Relaxed surfaces of Gd2Os (I4/mmm)

Miller indices refer to the conventional cell with roughly a = 3.4 Å, c = 13.3 Å. A slab's termination, or an adsorbate's site, needn't be the most stable one. Unless it was free, the lattice is the bulk crystal's, which may come from another functional.

A (001) slab (8 Gd and 4 Os atoms), relaxed in RPBE:
12
Lattice="3.3828 0 0 0 6.7804 0 0 0 25.4604" pbc="T T F"
Gd 0 3.25 7.557
Gd 0 6.64 7.557
Os 1.691 1.552 9.234
Os 1.691 4.943 9.234
Gd 0 3.245 10.978
Gd 0 6.635 10.978
Gd 1.691 1.454 14.482
Gd 1.691 4.844 14.482
Os 0 3.146 16.226
Os 0 6.536 16.226
Gd 1.691 1.449 17.903
Gd 1.691 4.839 17.903

A (001) slab with O added as an adsorbate (16 Gd, 1 O and 8 Os atoms), relaxed in RPBE with the first 12 atoms held:
25
Lattice="6.7656 0 0 0 6.7804 0 0 0 25.4604" pbc="T T F"
Gd 0 3.25 6.307
Gd 3.383 3.25 6.307
Gd 0 6.64 6.307
Gd 3.383 6.64 6.307
Os 1.691 1.552 7.984
Os 5.074 1.552 7.984
Os 1.691 4.943 7.984
Os 5.074 4.943 7.984
Gd 0 3.245 9.728
Gd 3.383 3.245 9.728
Gd 0 6.635 9.728
Gd 3.383 6.635 9.728
Gd 1.694 1.48 13.267
Gd 5.072 1.48 13.267
Gd 1.693 4.865 13.267
Gd 5.072 4.865 13.267
Os 0 6.562 14.886
Os 0 3.172 15.024
Os 3.383 3.172 15.004
Os 3.383 6.562 15.022
Gd 1.666 1.448 16.727
Gd 5.1 1.448 16.727
Gd 1.666 4.893 16.727
Gd 5.1 4.893 16.727
O 0 6.561 17.329

A (001) slab with CO added as an adsorbate (1 C, 16 Gd, 1 O and 8 Os atoms, net moment 0.1 μB), relaxed in RPBE with the first 12 atoms held:
26
Lattice="6.7656 0 0 0 6.7804 0 0 0 25.4604" pbc="T T F"
Gd 0 3.25 6.307
Gd 3.383 3.25 6.307
Gd 0 6.64 6.307
Gd 3.383 6.64 6.307
Os 1.691 1.552 7.984
Os 5.074 1.552 7.984
Os 1.691 4.943 7.984
Os 5.074 4.943 7.984
Gd 0 3.245 9.728
Gd 3.383 3.245 9.728
Gd 0 6.635 9.728
Gd 3.383 6.635 9.728
Gd 5.077 1.475 13.226
Gd 5.077 4.875 13.226
Gd 1.693 1.477 13.255
Gd 1.693 4.873 13.256
Os 3.37 3.173 14.94
Os 3.404 6.564 14.937
Os 6.756 6.565 14.899
Os 6.759 3.174 14.956
Gd 1.726 1.492 16.729
Gd 5.059 1.493 16.659
Gd 1.726 4.853 16.733
Gd 5.058 4.851 16.66
C 3.458 3.178 17.464
O 2.241 3.169 18.173

A (001) slab with H added as an adsorbate (16 Gd, 1 H and 8 Os atoms), relaxed in RPBE with the first 12 atoms held:
25
Lattice="6.7656 0 0 0 6.7804 0 0 0 25.4604" pbc="T T F"
Gd 0 3.25 6.307
Gd 3.383 3.25 6.307
Gd 0 6.64 6.307
Gd 3.383 6.64 6.307
Os 1.691 1.552 7.984
Os 5.074 1.552 7.984
Os 1.691 4.943 7.984
Os 5.074 4.943 7.984
Gd 0 3.245 9.728
Gd 3.383 3.245 9.728
Gd 0 6.635 9.728
Gd 3.383 6.635 9.728
Gd 5.074 1.457 13.232
Gd 5.074 4.87 13.233
Gd 1.691 1.46 13.259
Gd 1.691 4.868 13.26
Os 3.398 3.164 14.973
Os 6.751 3.164 14.973
Os 3.393 6.554 14.984
Os 6.755 6.554 14.984
Gd 5.074 1.459 16.636
Gd 5.074 4.869 16.636
Gd 1.691 1.53 16.724
Gd 1.691 4.792 16.726
H 1.691 3.16 18.303

A (001) slab with H added as an adsorbate (16 Gd, 1 H and 8 Os atoms, net moment 0.2 μB), relaxed in RPBE with the first 12 atoms held:
25
Lattice="6.7656 0 0 0 6.7804 0 0 0 25.4604" pbc="T T F"
Gd 0 3.25 6.307
Gd 3.383 3.25 6.307
Gd 0 6.64 6.307
Gd 3.383 6.64 6.307
Os 1.691 1.552 7.984
Os 5.074 1.552 7.984
Os 1.691 4.943 7.984
Os 5.074 4.943 7.984
Gd 0 3.245 9.728
Gd 3.383 3.245 9.728
Gd 0 6.635 9.728
Gd 3.383 6.635 9.728
Gd 1.685 1.451 13.242
Gd 5.081 1.451 13.242
Gd 1.685 4.853 13.242
Gd 5.081 4.853 13.242
Os 0 3.151 14.994
Os 3.383 3.152 14.971
Os 0 6.541 15.02
Os 3.383 6.541 14.992
Gd 1.717 1.477 16.675
Gd 5.049 1.477 16.675
Gd 1.715 4.823 16.673
Gd 5.05 4.823 16.673
H 0 6.541 16.919

A (001) slab with N added as an adsorbate (16 Gd, 1 N and 8 Os atoms, net moment 0.2 μB), relaxed in RPBE with the first 12 atoms held:
25
Lattice="6.7656 0 0 0 6.7804 0 0 0 25.4604" pbc="T T F"
Gd 0 3.25 6.307
Gd 3.383 3.25 6.307
Gd 0 6.64 6.307
Gd 3.383 6.64 6.307
Os 1.691 1.552 7.984
Os 5.074 1.552 7.984
Os 1.691 4.943 7.984
Os 5.074 4.943 7.984
Gd 0 3.245 9.728
Gd 3.383 3.245 9.728
Gd 0 6.635 9.728
Gd 3.383 6.635 9.728
Gd 1.7 1.469 13.235
Gd 5.066 1.469 13.235
Gd 1.699 4.875 13.236
Gd 5.066 4.875 13.236
Os 0 3.17 14.84
Os 3.383 3.17 14.968
Os 0 6.561 14.969
Os 3.383 6.562 14.951
Gd 1.651 1.515 16.696
Gd 5.114 1.515 16.696
Gd 1.652 4.823 16.697
Gd 5.114 4.823 16.697
N 0 3.17 17.104

A (001) slab (8 Gd and 4 Os atoms), relaxed in r2SCAN+rVV10:
12
Lattice="3.3828 0 0 0 6.7804 0 0 0 25.4197" pbc="T T F"
Gd 0 3.313 7.687
Gd 0 6.703 7.687
Os 1.691 1.618 9.326
Os 1.691 5.008 9.326
Gd 0 3.316 11.039
Gd 0 6.706 11.039
Gd 1.691 1.383 14.381
Gd 1.691 4.773 14.381
Os 0 3.081 16.094
Os 0 6.471 16.094
Gd 1.691 1.386 17.733
Gd 1.691 4.776 17.733
